Relaxed crystal structures

InTe (Pm-3m), relaxed in r2SCAN+rVV10:
{"group": "Pm-3m", "cell": {"a": 3.829}, "sites": [["In", "1a", 0, 0, 0], ["Te", "1b", 0.5, 0.5, 0.5]]}
